Relaxed structures from a DFT study of the aqueous cleavage of the V-O bond of VO(OH)2-OVO(OH)2 (a cluster model of V2O5) by HF2⁻; 3 further explicit waters

They can include metastable forms and fragments. Learned potentials proposed many of the starting structures.

The reactants' complex (2 F, 11 H, 10 O and 2 V atoms, charge -1, singlet), relaxed in B3LYP-D4 in a continuum of water:
25
pbc="F F F"
O -0.025 1.84 2.467
V 1.418 1.098 2.253
O 1.305 -0.584 2.958
O 2.593 1.945 2.971
O 1.791 0.934 0.464
V 1.293 0.778 -1.198
O 0.01 1.677 -1.48
O 0.883 -0.908 -1.517
O 2.638 1.275 -2.256
F -1.547 -1.478 -2.157
F -2.551 0.13 -3.583
O -1.948 1.256 0.613
O 0.245 -2.194 1.003
O -2.03 -1.271 0.292
H 2.105 -0.951 3.372
H -2.017 -0.249 0.465
H -0.045 -1.14 -1.829
H 2.513 1.976 -2.918
H -2.127 -0.546 -2.981
H -1.313 1.459 1.345
H -1.461 1.529 -0.189
H 0.635 -1.671 1.746
H 0.711 -1.877 0.203
H -1.148 -1.651 0.675
H -1.927 -1.378 -0.719

The products' complex (2 F, 11 H, 10 O and 2 V atoms, charge -1, singlet), relaxed in B3LYP-D4 in a continuum of water:
25
pbc="F F F"
O 1.809 1.983 -2.241
V 1.355 1.532 -0.752
O 2.155 2.379 0.397
O -0.439 1.782 -0.53
O 1.708 -0.264 -0.518
V -1.173 -1.241 -2.873
O 0.41 -1.471 -2.658
O -0.892 0.84 2.033
O -1.972 -1.972 -1.671
F -1.541 0.521 -2.838
F -1.678 -1.925 -4.443
O 1.164 2.382 2.978
O -0.964 -3.099 0.596
O 0.507 -1.218 1.54
H 1.57 2.437 2.08
H -0.983 1.537 -1.305
H -0.24 1.43 2.489
H 1.403 -0.804 -1.284
H 1.041 -0.881 0.73
H 0.956 3.298 3.217
H -1.711 -3.327 1.171
H -0.918 1.2 1.115
H -1.369 -2.729 -0.228
H -0.104 -0.414 1.797
H -0.095 -1.975 1.199

An intermediate (2 F, 11 H, 10 O and 2 V atoms, charge -1, singlet), relaxed in B3LYP-D4 in a continuum of water:
25
pbc="F F F"
O 0.252 -3.417 2.704
V 0.121 -2.11 1.764
O -1.592 -1.486 1.744
O 1.097 -0.9 2.326
O 0.597 -2.551 0.077
V 1.168 -1.932 -1.489
O -0.093 -1.296 -2.309
O -1.9 1.197 1.401
O 2.284 -0.768 -1.242
F 1.892 -3.278 -2.435
F -2.598 1.784 -1.149
O 0.591 1.516 1.595
O 1.581 1.776 -0.783
O -0.607 1.339 -2.369
H 0.999 1.669 0.675
H -1.918 0.212 1.496
H 0.164 1.665 -1.844
H 2.292 2.421 -0.924
H 1.962 0.878 -0.983
H -0.451 1.46 1.484
H -0.465 0.354 -2.406
H 0.861 0.574 1.887
H -2.318 -2.081 1.992
H -1.713 1.585 -1.696
H -2.207 1.388 0.486

An intermediate (2 F, 11 H, 10 O and 2 V atoms, charge -1, singlet), relaxed in B3LYP-D4 in a continuum of water:
25
pbc="F F F"
O -1.83 3.033 0.566
V -0.792 1.688 -0.009
O 0.479 2.246 -0.828
O -1.697 0.627 -1.138
O -0.324 0.771 1.322
V 0.549 -0.796 2.171
O 0.642 -1.061 3.759
O 2.855 0.881 -0.377
O 1.275 -2.015 1.345
F 2.054 0.382 2.103
F -1.225 -1.485 1.99
O 2.001 -1.396 -1.088
O -0.063 -1.031 -2.55
O -3.09 -1.238 0.127
H 2.395 -0.453 -0.872
H -3.901 -0.921 0.554
H 2.681 0.753 0.588
H 0.17 -0.607 -3.391
H 1.17 -1.25 -1.685
H 1.676 -1.73 -0.188
H 2.123 1.476 -0.651
H -1.73 3.917 0.174
H -0.669 -0.394 -2.089
H -2.31 -0.038 -0.693
H -2.439 -1.358 0.861

An intermediate (2 F, 11 H, 10 O and 2 V atoms, charge -1, singlet), relaxed in B3LYP-D4 in a continuum of water:
25
pbc="F F F"
O 0.071 -1.383 2.462
V 0.379 -1.542 0.871
O 1.968 -0.71 0.508
O 0.425 -3.102 0.437
O -0.939 -0.642 -0.085
V -0.938 -0.102 -2.127
O 0.012 -1.388 -2.448
O -0.172 1.46 2.671
O -2.492 -0.501 -2.298
F -0.673 0.84 -3.693
F -0.435 1.555 -1.299
O 1.252 1.76 0.591
O 2.731 -1.372 -1.987
O -2.537 1.084 1.284
H 0.683 1.715 1.466
H -0.016 0.501 2.819
H 1.782 -1.421 -2.254
H -1.526 -0.033 0.435
H 3.066 -2.276 -2.082
H 1.68 0.829 0.538
H -3.308 0.696 1.727
H 0.584 1.757 -0.167
H 2.378 -0.977 -0.363
H -2.895 1.776 0.704
H -1.08 1.474 2.289
